Relaxed surfaces of Re3B4 (P-3m1)

Miller indices refer to the conventional cell with roughly a = 2.9 Å, c = 19.3 Å. A slab's termination, or an adsorbate's site, needn't be the most stable one. Unless it was free, the lattice is the bulk crystal's, which may come from another functional.

A (0001) slab (8 B and 6 Re atoms), relaxed in r2SCAN with the first 6 atoms held:
14
Lattice="2.8791 0 0 -1.4396 2.4934 0 0 0 31.6014" pbc="T T F"
B 1.44 0.831 12.501
B 0 1.662 13.215
Re 1.44 0.831 14.73
B 0 1.662 16.244
B 1.44 0.831 16.958
Re 0 1.662 18.456
Re 1.44 0.831 7.332
B 0 1.662 8.734
B 1.44 0.831 9.463
Re 0 1.662 10.976
Re 1.44 0.831 20.612
B 0 1.662 22.12
B 1.44 0.831 22.836
Re 0 1.662 24.247

A (10-10) slab (40 B and 30 Re atoms), relaxed in r2SCAN:
70
Lattice="2.8791 0 0 0 19.2505 0 0 0 25.3247" pbc="T T F"
B 1.44 5.507 7.401
Re 1.44 7.75 7.369
B 1.44 9.955 7.353
B 1.44 13.045 7.367
Re 1.44 15.235 7.439
B 1.44 18.884 7.426
Re 1.44 1.862 7.456
B 0 0.345 7.985
B 0 6.223 7.974
B 0 9.268 7.988
B 0 13.727 7.988
Re 0 4.018 8.127
Re 0 11.506 8.061
Re 0 17.403 8.136
Re 0 7.764 9.734
B 0 9.97 9.719
B 0 13.011 9.741
Re 0 1.854 9.761
B 0 5.547 9.752
Re 0 15.207 9.751
B 0 18.898 9.784
Re 1.44 11.493 10.549
B 1.44 0.353 10.595
Re 1.44 4.04 10.577
B 1.44 6.245 10.578
B 1.44 9.265 10.574
B 1.44 13.719 10.584
Re 1.44 17.395 10.588
B 1.44 5.533 12.249
B 1.44 9.982 12.235
B 1.44 12.998 12.239
Re 1.44 1.862 12.258
Re 1.44 7.759 12.262
Re 1.44 15.218 12.255
B 1.44 18.889 12.254
B 0 0.361 13.07
Re 0 4.032 13.069
B 0 6.252 13.086
B 0 9.268 13.09
Re 0 11.492 13.063
B 0 13.717 13.076
Re 0 17.389 13.067
Re 0 1.855 14.737
B 0 5.532 14.74
B 0 13.006 14.746
Re 0 15.21 14.748
B 0 18.898 14.73
Re 0 7.758 14.776
B 0 9.985 14.751
B 1.44 0.352 15.541
Re 1.44 4.044 15.574
B 1.44 6.239 15.583
B 1.44 9.28 15.605
Re 1.44 11.486 15.591
B 1.44 13.704 15.573
Re 1.44 17.397 15.564
Re 1.44 1.848 17.189
Re 1.44 15.233 17.198
B 1.44 5.523 17.337
Re 1.44 7.744 17.264
B 1.44 9.982 17.337
B 1.44 18.905 17.34
B 1.44 13.027 17.351
B 0 0.367 17.899
Re 0 4.016 17.886
B 0 13.744 17.924
Re 0 17.389 17.869
B 0 6.206 17.958
B 0 9.295 17.971
Re 0 11.501 17.956

A (10-11) slab (40 B and 30 Re atoms), relaxed in r2SCAN with the first 26 atoms held:
70
Lattice="2.8791 0 0 1.4396 19.4113 0 0 0 27.0439" pbc="T T F"
B 2.879 5.334 11.404
B 1.44 12.156 11.45
Re 1.44 14.35 11.734
B 2.879 8.337 11.793
Re 2.879 10.547 12.079
B 1.44 17.991 12.205
B 2.879 12.757 12.366
Re 2.879 0.775 12.49
Re 2.879 16.394 12.837
B 2.879 4.412 12.961
B 2.879 18.59 13.121
Re 2.879 6.622 13.247
B 2.879 8.832 13.533
Re 1.44 2.819 13.593
B 1.44 5.013 13.877
B 2.879 11.836 13.922
Re 2.879 14.03 14.207
B 1.44 8.017 14.266
Re 1.44 10.227 14.552
B 2.879 17.671 14.678
B 1.44 12.437 14.838
Re 1.44 0.455 14.963
Re 1.44 16.074 15.309
B 1.44 4.092 15.434
B 1.44 18.269 15.594
Re 1.44 6.302 15.72
B 1.439 18.485 7.449
Re 2.878 1.371 7.749
Re 2.878 16.987 8.006
B 2.878 19.161 8.029
B 2.878 5.003 8.152
Re 2.879 7.235 8.411
Re 1.438 3.418 8.668
B 2.879 9.431 8.691
B 1.439 5.636 8.812
B 2.878 12.477 9.109
B 1.439 8.666 9.226
Re 2.879 14.691 9.329
Re 1.439 10.873 9.588
B 2.878 18.268 9.746
B 1.439 13.109 9.786
Re 1.44 1.074 10.006
Re 1.439 16.71 10.415
B 1.439 4.75 10.488
B 1.439 18.892 10.648
Re 1.44 6.952 10.757
B 1.44 9.141 11.042
Re 2.879 3.139 11.108
B 1.44 8.521 16.011
Re 2.878 2.522 16.075
B 2.879 4.7 16.35
B 1.44 11.532 16.409
Re 1.439 13.718 16.638
B 2.879 7.71 16.76
Re 2.879 9.908 17.049
B 2.879 12.144 17.327
B 1.44 17.323 17.272
Re 2.88 0.131 17.405
Re 2.879 15.73 17.718
B 2.88 17.981 17.913
B 2.879 3.771 18.005
Re 2.88 5.995 18.214
Re 1.44 2.206 18.35
B 2.88 8.209 18.563
B 1.44 4.375 18.7
B 2.879 11.268 19.025
B 1.44 7.455 19.14
Re 2.879 13.446 19.055
Re 1.44 9.616 19.374
B 1.44 11.936 19.638

A (10-12) slab (40 B and 30 Re atoms), relaxed in r2SCAN:
70
Lattice="2.8791 0 0 0 19.8859 0 0 0 27.0356" pbc="T T F"
B 1.44 4.959 7.41
Re 0 3.395 7.823
Re 1.44 7.226 7.942
B 0 5.55 8.098
B 1.44 9.351 8.415
B 0 18.595 8.356
Re 1.44 17.027 8.732
Re 0 0.986 8.865
B 0 8.532 8.906
B 1.44 19.191 9.05
B 1.44 12.37 9.221
Re 0 10.704 9.483
B 0 4.478 9.693
Re 1.44 14.568 9.724
B 0 12.93 9.956
Re 1.44 2.829 10.187
Re 0 6.659 10.223
B 1.44 18.081 10.614
B 1.44 4.971 10.684
B 0 8.811 10.74
Re 0 16.437 11.076
Re 1.44 0.353 11.196
B 1.44 7.908 11.405
B 0 11.781 11.474
B 0 18.577 11.598
Re 1.44 10.092 11.901
B 1.44 3.892 12.15
Re 0 13.908 12.058
B 1.44 12.261 12.462
Re 0 2.226 12.579
Re 1.44 6.041 12.692
B 0 17.463 13.033
B 0 4.37 13.137
B 1.44 8.207 13.188
Re 1.44 15.795 13.44
Re 0 19.6 13.596
B 0 7.302 13.847
B 1.44 11.139 13.898
B 1.44 17.932 14.003
Re 0 9.468 14.344
Re 1.44 13.283 14.457
B 0 3.248 14.574
B 0 11.617 14.886
Re 1.44 1.601 14.978
Re 0 5.417 15.134
B 1.44 16.818 15.438
B 1.44 3.728 15.562
B 0 7.601 15.63
Re 0 15.156 15.84
Re 1.44 18.958 15.96
B 1.44 6.698 16.295
B 0 10.538 16.352
B 0 17.313 16.422
Re 1.44 8.85 16.812
Re 0 12.68 16.849
B 1.44 2.579 17.08
Re 0 0.941 17.312
B 1.44 11.031 17.343
Re 1.44 4.805 17.553
B 0 3.139 17.814
B 0 16.204 17.986
B 1.44 6.977 18.13
Re 1.44 14.523 18.171
Re 0 18.368 18.304
B 0 6.158 18.621
B 1.44 16.8 18.68
B 1.44 9.959 18.937
Re 0 8.283 19.093
Re 1.44 12.114 19.212
B 0 10.55 19.626
